Relaxed surfaces of ZrGe2 (Cmcm)

Miller indices refer to the conventional cell with roughly a = 3.8 Å, b = 15.0 Å, c = 3.8 Å. A slab's termination, or an adsorbate's site, needn't be the most stable one. Unless it was free, the lattice is the bulk crystal's, which may come from another functional.

A (021) slab (12 Ge and 6 Zr atoms), relaxed in RPBE:
18
Lattice="3.8741 0 0 1.937 8.5366 0 0 0 24.3758" pbc="T T F"
Ge 3.875 5.962 7.56
Ge 3.874 2.055 7.785
Zr 1.937 7.798 8.675
Zr 1.937 4.201 8.906
Ge 1.936 1.318 9.427
Ge 3.874 6.26 10.053
Ge 3.874 3.795 10.882
Ge 3.874 0.384 11.341
Zr 1.937 6.103 12.059
Zr 1.937 2.371 12.317
Ge 3.874 8.09 13.035
Ge 3.874 4.679 13.494
Ge 3.874 2.215 14.323
Ge 1.938 7.156 14.949
Zr 1.937 4.274 15.469
Zr 1.937 0.676 15.701
Ge 3.874 6.419 16.59
Ge 3.873 2.513 16.816

A (021) slab with H added as an adsorbate (24 Ge, 1 H and 12 Zr atoms), relaxed in RPBE with the first 24 atoms held:
37
Lattice="7.7481 0 0 1.937 8.5366 0 0 0 24.3758" pbc="T T F"
Ge 3.875 5.962 6.31
Ge 7.749 5.962 6.31
Ge 3.874 2.055 6.535
Ge 7.748 2.055 6.535
Zr 1.937 7.798 7.425
Zr 5.811 7.798 7.425
Zr 1.937 4.201 7.656
Zr 5.811 4.201 7.656
Ge 1.936 1.318 8.177
Ge 5.811 1.318 8.177
Ge 3.874 6.26 8.803
Ge 7.748 6.26 8.803
Ge 3.874 3.795 9.632
Ge 7.748 3.795 9.632
Ge 3.874 0.384 10.091
Ge 7.749 0.384 10.091
Zr 1.937 6.103 10.809
Zr 5.811 6.103 10.809
Zr 1.937 2.371 11.067
Zr 5.811 2.371 11.067
Ge 3.874 8.09 11.785
Ge 7.748 8.09 11.785
Ge 3.874 4.679 12.244
Ge 7.748 4.679 12.244
Ge 3.873 2.221 13.073
Ge 7.747 2.21 13.072
Ge 1.911 7.173 13.658
Ge 5.83 7.174 13.663
Zr 1.916 4.281 14.241
Zr 5.824 4.28 14.239
Zr 1.935 0.682 14.424
Zr 5.814 0.686 14.433
Ge 3.874 6.269 15.186
Ge 7.753 6.416 15.332
Ge 3.871 2.495 15.575
Ge 7.753 2.516 15.576
H 3.87 7.651 16.089

A (021) slab with H added as an adsorbate (24 Ge, 1 H and 12 Zr atoms), relaxed in RPBE with the first 24 atoms held:
37
Lattice="7.7481 0 0 1.937 8.5366 0 0 0 24.3758" pbc="T T F"
Ge 3.875 5.962 6.31
Ge 7.749 5.962 6.31
Ge 3.874 2.055 6.535
Ge 7.748 2.055 6.535
Zr 1.937 7.798 7.425
Zr 5.811 7.798 7.425
Zr 1.937 4.201 7.656
Zr 5.811 4.201 7.656
Ge 1.936 1.318 8.177
Ge 5.811 1.318 8.177
Ge 3.874 6.26 8.803
Ge 7.748 6.26 8.803
Ge 3.874 3.795 9.632
Ge 7.748 3.795 9.632
Ge 3.874 0.384 10.091
Ge 7.749 0.384 10.091
Zr 1.937 6.103 10.809
Zr 5.811 6.103 10.809
Zr 1.937 2.371 11.067
Zr 5.811 2.371 11.067
Ge 3.874 8.09 11.785
Ge 7.748 8.09 11.785
Ge 3.874 4.679 12.244
Ge 7.748 4.679 12.244
Ge 3.874 2.244 13.113
Ge 7.747 2.205 13.081
Ge 1.938 7.15 13.729
Ge 5.807 7.144 13.669
Zr 1.884 4.285 14.221
Zr 5.857 4.283 14.219
Zr 1.964 0.672 14.412
Zr 5.786 0.677 14.421
Ge 3.901 6.432 15.348
Ge 7.731 6.441 15.335
H 3.868 1.009 15.626
Ge 7.749 2.482 15.582
Ge 3.873 2.797 15.676
